Relaxed structures from a DFT study of H2 adsorbed on Si-terminated C49-TiSi2(021) (axes a < c < b)

They can include metastable forms and reference structures, such as a clean host or a free molecule. Learned potentials proposed many of the starting structures, and made any amorphous part.

A slab (H2Si60Ti30), relaxed in rev-vdW-DF2 with the first 50 atoms held:
92
Lattice="11.7086 0 0 -1.6479 11.592 0 0 0 25" pbc="T T F"
Si 1.822 2.099 6
Si 10.859 4.418 6
Si 8.188 6.736 6
Si 5.517 9.055 6
Si 2.845 11.373 6
Si 8.806 2.053 6.371
Si 6.135 4.371 6.371
Si 3.464 6.689 6.371
Si 0.793 9.008 6.371
Si 9.83 11.326 6.371
Ti 7.108 0.096 7.026
Ti 4.437 2.414 7.026
Ti 1.766 4.732 7.026
Ti -0.906 7.051 7.026
Ti 8.132 9.369 7.026
Ti 11.299 2.226 7.299
Ti 8.627 4.544 7.299
Ti 5.956 6.863 7.299
Ti 3.285 9.181 7.299
Ti 0.614 11.499 7.299
Si 9.6 0.269 7.954
Si 6.929 2.587 7.954
Si 4.258 4.906 7.954
Si 1.586 7.224 7.954
Si -1.085 9.543 7.954
Si 4.876 0.222 8.325
Si 2.205 2.541 8.325
Si -0.466 4.859 8.325
Si 8.571 7.177 8.325
Si 5.9 9.496 8.325
Si 0.732 0.844 9.162
Si 9.77 3.162 9.162
Si 7.098 5.481 9.162
Si 4.427 7.799 9.162
Si 1.756 10.117 9.162
Si 7.717 0.797 9.533
Si 5.045 3.115 9.533
Si 2.374 5.434 9.533
Si -0.297 7.752 9.533
Si 8.74 10.07 9.533
Ti 3.347 1.158 10.188
Ti 0.676 3.477 10.188
Ti 9.713 5.795 10.188
Ti 7.042 8.114 10.188
Ti 4.371 10.432 10.188
Ti 10.209 0.97 10.46
Ti 7.538 3.289 10.46
Ti 4.866 5.607 10.46
Ti 2.195 7.926 10.46
Ti -0.476 10.244 10.46
Si 5.844 1.337 11.136
Si 3.173 3.655 11.136
Si 0.501 5.974 11.136
Si 9.539 8.292 11.136
Si 6.867 10.611 11.136
Si 1.149 1.323 11.515
Si 10.186 3.642 11.515
Si 7.515 5.96 11.516
Si 4.843 8.279 11.516
Si 2.172 10.597 11.516
Si 8.715 1.948 12.325
Si 6.044 4.266 12.326
Si 3.373 6.584 12.326
Si 0.701 8.903 12.326
Si 9.739 11.221 12.326
Si 3.925 1.825 12.813
Si 1.254 4.143 12.812
Si 10.291 6.462 12.813
Si 7.62 8.78 12.813
Si 4.949 11.098 12.813
Ti 11.251 2.171 13.334
Ti 8.58 4.489 13.337
Ti 5.908 6.808 13.337
Ti 3.237 9.126 13.337
Ti 0.566 11.445 13.337
Ti 6.461 2.049 13.615
Ti 3.79 4.367 13.614
Ti 1.119 6.685 13.614
Ti 10.156 9.004 13.615
Ti 7.485 11.322 13.614
Si 4.794 0.127 14.365
Si 2.121 2.446 14.365
Si -0.549 4.763 14.364
Si 8.489 7.082 14.366
Si 5.817 9.401 14.366
Si 8.888 2.145 14.641
Si 6.216 4.464 14.642
Si 3.544 6.782 14.642
Si 0.873 9.1 14.642
Si 9.91 11.42 14.642
H -0.353 2.944 17.421
H 11.082 2.548 17.999

A slab (H2Si60Ti30), relaxed in rev-vdW-DF2 with the first 50 atoms held:
92
Lattice="11.7086 0 0 -1.6479 11.592 0 0 0 25" pbc="T T F"
Si 1.822 2.099 6
Si 10.859 4.418 6
Si 8.188 6.736 6
Si 5.517 9.055 6
Si 2.845 11.373 6
Si 8.806 2.053 6.371
Si 6.135 4.371 6.371
Si 3.464 6.689 6.371
Si 0.793 9.008 6.371
Si 9.83 11.326 6.371
Ti 7.108 0.096 7.026
Ti 4.437 2.414 7.026
Ti 1.766 4.732 7.026
Ti -0.906 7.051 7.026
Ti 8.132 9.369 7.026
Ti 11.299 2.226 7.299
Ti 8.627 4.544 7.299
Ti 5.956 6.863 7.299
Ti 3.285 9.181 7.299
Ti 0.614 11.499 7.299
Si 9.6 0.269 7.954
Si 6.929 2.587 7.954
Si 4.258 4.906 7.954
Si 1.586 7.224 7.954
Si -1.085 9.543 7.954
Si 4.876 0.222 8.325
Si 2.205 2.541 8.325
Si -0.466 4.859 8.325
Si 8.571 7.177 8.325
Si 5.9 9.496 8.325
Si 0.732 0.844 9.162
Si 9.77 3.162 9.162
Si 7.098 5.481 9.162
Si 4.427 7.799 9.162
Si 1.756 10.117 9.162
Si 7.717 0.797 9.533
Si 5.045 3.115 9.533
Si 2.374 5.434 9.533
Si -0.297 7.752 9.533
Si 8.74 10.07 9.533
Ti 3.347 1.158 10.188
Ti 0.676 3.477 10.188
Ti 9.713 5.795 10.188
Ti 7.042 8.114 10.188
Ti 4.371 10.432 10.188
Ti 10.209 0.97 10.46
Ti 7.538 3.289 10.46
Ti 4.866 5.607 10.46
Ti 2.195 7.926 10.46
Ti -0.476 10.244 10.46
Si 5.844 1.337 11.136
Si 3.173 3.655 11.136
Si 0.501 5.974 11.136
Si 9.539 8.292 11.136
Si 6.867 10.611 11.136
Si 1.149 1.324 11.516
Si 10.186 3.642 11.516
Si 7.515 5.96 11.515
Si 4.843 8.279 11.515
Si 2.172 10.597 11.516
Si 8.715 1.947 12.326
Si 6.044 4.266 12.326
Si 3.373 6.585 12.326
Si 0.701 8.903 12.326
Si 9.739 11.221 12.326
Si 3.925 1.825 12.813
Si 1.254 4.143 12.813
Si 10.291 6.462 12.813
Si 7.62 8.78 12.812
Si 4.949 11.098 12.813
Ti 11.251 2.171 13.337
Ti 8.579 4.489 13.337
Ti 5.909 6.808 13.334
Ti 3.237 9.126 13.337
Ti 0.566 11.445 13.337
Ti 6.461 2.048 13.615
Ti 3.79 4.367 13.614
Ti 1.119 6.685 13.615
Ti 10.156 9.004 13.614
Ti 7.485 11.322 13.614
Si 4.794 0.127 14.366
Si 2.123 2.446 14.366
Si -0.549 4.764 14.366
Si 8.487 7.083 14.365
Si 5.818 9.4 14.366
Si 8.887 2.145 14.642
Si 6.215 4.465 14.641
Si 3.545 6.782 14.642
Si 0.873 9.1 14.642
Si 9.91 11.419 14.642
H 6.251 7.244 17.403
H 5.957 6.888 17.996

A slab (H2Si60Ti30), relaxed in rev-vdW-DF2 with the first 50 atoms held:
92
Lattice="11.7086 0 0 -1.6479 11.592 0 0 0 25" pbc="T T F"
Si 1.822 2.099 6
Si 10.859 4.418 6
Si 8.188 6.736 6
Si 5.517 9.055 6
Si 2.845 11.373 6
Si 8.806 2.053 6.371
Si 6.135 4.371 6.371
Si 3.464 6.689 6.371
Si 0.793 9.008 6.371
Si 9.83 11.326 6.371
Ti 7.108 0.096 7.026
Ti 4.437 2.414 7.026
Ti 1.766 4.732 7.026
Ti -0.906 7.051 7.026
Ti 8.132 9.369 7.026
Ti 11.299 2.226 7.299
Ti 8.627 4.544 7.299
Ti 5.956 6.863 7.299
Ti 3.285 9.181 7.299
Ti 0.614 11.499 7.299
Si 9.6 0.269 7.954
Si 6.929 2.587 7.954
Si 4.258 4.906 7.954
Si 1.586 7.224 7.954
Si -1.085 9.543 7.954
Si 4.876 0.222 8.325
Si 2.205 2.541 8.325
Si -0.466 4.859 8.325
Si 8.571 7.177 8.325
Si 5.9 9.496 8.325
Si 0.732 0.844 9.162
Si 9.77 3.162 9.162
Si 7.098 5.481 9.162
Si 4.427 7.799 9.162
Si 1.756 10.117 9.162
Si 7.717 0.797 9.533
Si 5.045 3.115 9.533
Si 2.374 5.434 9.533
Si -0.297 7.752 9.533
Si 8.74 10.07 9.533
Ti 3.347 1.158 10.188
Ti 0.676 3.477 10.188
Ti 9.713 5.795 10.188
Ti 7.042 8.114 10.188
Ti 4.371 10.432 10.188
Ti 10.209 0.97 10.46
Ti 7.538 3.289 10.46
Ti 4.866 5.607 10.46
Ti 2.195 7.926 10.46
Ti -0.476 10.244 10.46
Si 5.844 1.337 11.136
Si 3.173 3.656 11.136
Si 0.501 5.974 11.136
Si 9.539 8.292 11.136
Si 6.867 10.611 11.136
Si 1.148 1.324 11.515
Si 10.186 3.642 11.516
Si 7.515 5.96 11.516
Si 4.843 8.279 11.516
Si 2.172 10.597 11.515
Si 8.715 1.948 12.326
Si 6.044 4.266 12.326
Si 3.373 6.584 12.326
Si 0.702 8.903 12.326
Si 9.739 11.221 12.326
Si 3.925 1.825 12.812
Si 1.254 4.143 12.813
Si 10.291 6.462 12.813
Si 7.62 8.78 12.813
Si 4.949 11.098 12.813
Ti 11.251 2.171 13.337
Ti 8.58 4.489 13.337
Ti 5.908 6.808 13.337
Ti 3.237 9.126 13.337
Ti 0.566 11.445 13.334
Ti 6.461 2.049 13.614
Ti 3.79 4.367 13.614
Ti 1.119 6.685 13.615
Ti 10.156 9.004 13.615
Ti 7.484 11.322 13.615
Si 4.793 0.128 14.365
Si 2.123 2.445 14.364
Si -0.549 4.764 14.366
Si 8.489 7.083 14.366
Si 5.817 9.401 14.366
Si 8.887 2.145 14.642
Si 6.216 4.464 14.642
Si 3.544 6.782 14.642
Si 0.873 9.102 14.642
Si 9.911 11.419 14.642
H 2.399 0.552 17.396
H 2.15 0.184 18.002

A slab (H2Si60Ti30), relaxed in rev-vdW-DF2 with the first 50 atoms held:
92
Lattice="11.7086 0 0 -1.6479 11.592 0 0 0 25" pbc="T T F"
Si 1.822 2.099 6
Si 10.859 4.418 6
Si 8.188 6.736 6
Si 5.517 9.055 6
Si 2.845 11.373 6
Si 8.806 2.053 6.371
Si 6.135 4.371 6.371
Si 3.464 6.689 6.371
Si 0.793 9.008 6.371
Si 9.83 11.326 6.371
Ti 7.108 0.096 7.026
Ti 4.437 2.414 7.026
Ti 1.766 4.732 7.026
Ti -0.906 7.051 7.026
Ti 8.132 9.369 7.026
Ti 11.299 2.226 7.299
Ti 8.627 4.544 7.299
Ti 5.956 6.863 7.299
Ti 3.285 9.181 7.299
Ti 0.614 11.499 7.299
Si 9.6 0.269 7.954
Si 6.929 2.587 7.954
Si 4.258 4.906 7.954
Si 1.586 7.224 7.954
Si -1.085 9.543 7.954
Si 4.876 0.222 8.325
Si 2.205 2.541 8.325
Si -0.466 4.859 8.325
Si 8.571 7.177 8.325
Si 5.9 9.496 8.325
Si 0.732 0.844 9.162
Si 9.77 3.162 9.162
Si 7.098 5.481 9.162
Si 4.427 7.799 9.162
Si 1.756 10.117 9.162
Si 7.717 0.797 9.533
Si 5.045 3.115 9.533
Si 2.374 5.434 9.533
Si -0.297 7.752 9.533
Si 8.74 10.07 9.533
Ti 3.347 1.158 10.188
Ti 0.676 3.477 10.188
Ti 9.713 5.795 10.188
Ti 7.042 8.114 10.188
Ti 4.371 10.432 10.188
Ti 10.209 0.97 10.46
Ti 7.538 3.289 10.46
Ti 4.866 5.607 10.46
Ti 2.195 7.926 10.46
Ti -0.476 10.244 10.46
Si 5.844 1.337 11.136
Si 3.172 3.655 11.136
Si 0.501 5.974 11.136
Si 9.539 8.292 11.136
Si 6.867 10.611 11.136
Si 1.149 1.323 11.516
Si 10.186 3.642 11.516
Si 7.515 5.96 11.516
Si 4.844 8.279 11.515
Si 2.172 10.598 11.515
Si 8.715 1.948 12.326
Si 6.044 4.266 12.326
Si 3.373 6.584 12.326
Si 0.701 8.903 12.326
Si 9.739 11.221 12.326
Si 3.926 1.825 12.813
Si 1.254 4.143 12.813
Si 10.291 6.462 12.813
Si 7.62 8.78 12.813
Si 4.949 11.098 12.812
Ti 11.251 2.171 13.337
Ti 8.58 4.489 13.337
Ti 5.908 6.808 13.337
Ti 3.237 9.126 13.334
Ti 0.566 11.444 13.337
Ti 6.461 2.048 13.614
Ti 3.79 4.367 13.615
Ti 1.119 6.686 13.614
Ti 10.156 9.004 13.615
Ti 7.484 11.322 13.614
Si 4.794 0.126 14.365
Si 2.123 2.446 14.366
Si -0.548 4.764 14.366
Si 8.489 7.082 14.366
Si 5.816 9.401 14.365
Si 8.887 2.145 14.642
Si 6.216 4.463 14.642
Si 3.544 6.783 14.642
Si 0.874 9.1 14.642
Si 9.91 11.419 14.642
H 3.579 9.497 17.448
H 3.268 9.146 18.034

A slab (H2Si60Ti30), relaxed in rev-vdW-DF2 with the first 50 atoms held:
92
Lattice="11.7086 0 0 -1.6479 11.592 0 0 0 25" pbc="T T F"
Si 1.822 2.099 6
Si 10.859 4.418 6
Si 8.188 6.736 6
Si 5.517 9.055 6
Si 2.845 11.373 6
Si 8.806 2.053 6.371
Si 6.135 4.371 6.371
Si 3.464 6.689 6.371
Si 0.793 9.008 6.371
Si 9.83 11.326 6.371
Ti 7.108 0.096 7.026
Ti 4.437 2.414 7.026
Ti 1.766 4.732 7.026
Ti -0.906 7.051 7.026
Ti 8.132 9.369 7.026
Ti 11.299 2.226 7.299
Ti 8.627 4.544 7.299
Ti 5.956 6.863 7.299
Ti 3.285 9.181 7.299
Ti 0.614 11.499 7.299
Si 9.6 0.269 7.954
Si 6.929 2.587 7.954
Si 4.258 4.906 7.954
Si 1.586 7.224 7.954
Si -1.085 9.543 7.954
Si 4.876 0.222 8.325
Si 2.205 2.541 8.325
Si -0.466 4.859 8.325
Si 8.571 7.177 8.325
Si 5.9 9.496 8.325
Si 0.732 0.844 9.162
Si 9.77 3.162 9.162
Si 7.098 5.481 9.162
Si 4.427 7.799 9.162
Si 1.756 10.117 9.162
Si 7.717 0.797 9.533
Si 5.045 3.115 9.533
Si 2.374 5.434 9.533
Si -0.297 7.752 9.533
Si 8.74 10.07 9.533
Ti 3.347 1.158 10.188
Ti 0.676 3.477 10.188
Ti 9.713 5.795 10.188
Ti 7.042 8.114 10.188
Ti 4.371 10.432 10.188
Ti 10.209 0.97 10.46
Ti 7.538 3.289 10.46
Ti 4.866 5.607 10.46
Ti 2.195 7.926 10.46
Ti -0.476 10.244 10.46
Si 5.844 1.337 11.136
Si 3.173 3.655 11.136
Si 0.501 5.974 11.136
Si 9.539 8.292 11.136
Si 6.867 10.611 11.136
Si 1.149 1.324 11.515
Si 10.186 3.642 11.515
Si 7.515 5.96 11.516
Si 4.843 8.279 11.516
Si 2.172 10.597 11.515
Si 8.715 1.947 12.326
Si 6.044 4.266 12.326
Si 3.373 6.584 12.326
Si 0.701 8.902 12.326
Si 9.739 11.221 12.325
Si 3.925 1.825 12.812
Si 1.254 4.143 12.812
Si 10.291 6.461 12.813
Si 7.62 8.78 12.813
Si 4.948 11.098 12.813
Ti 11.251 2.171 13.335
Ti 8.58 4.489 13.337
Ti 5.908 6.808 13.337
Ti 3.237 9.126 13.337
Ti 0.565 11.444 13.336
Ti 6.461 2.049 13.615
Ti 3.79 4.367 13.614
Ti 1.119 6.685 13.615
Ti 10.156 9.004 13.615
Ti 7.485 11.322 13.615
Si 4.793 0.128 14.366
Si 2.122 2.445 14.364
Si -0.548 4.763 14.366
Si 8.488 7.082 14.365
Si 5.817 9.401 14.366
Si 8.888 2.145 14.642
Si 6.216 4.463 14.642
Si 3.544 6.782 14.642
Si 0.873 9.101 14.642
Si 9.911 11.419 14.641
H 1.007 1.654 17.524
H 0.675 1.261 18.073
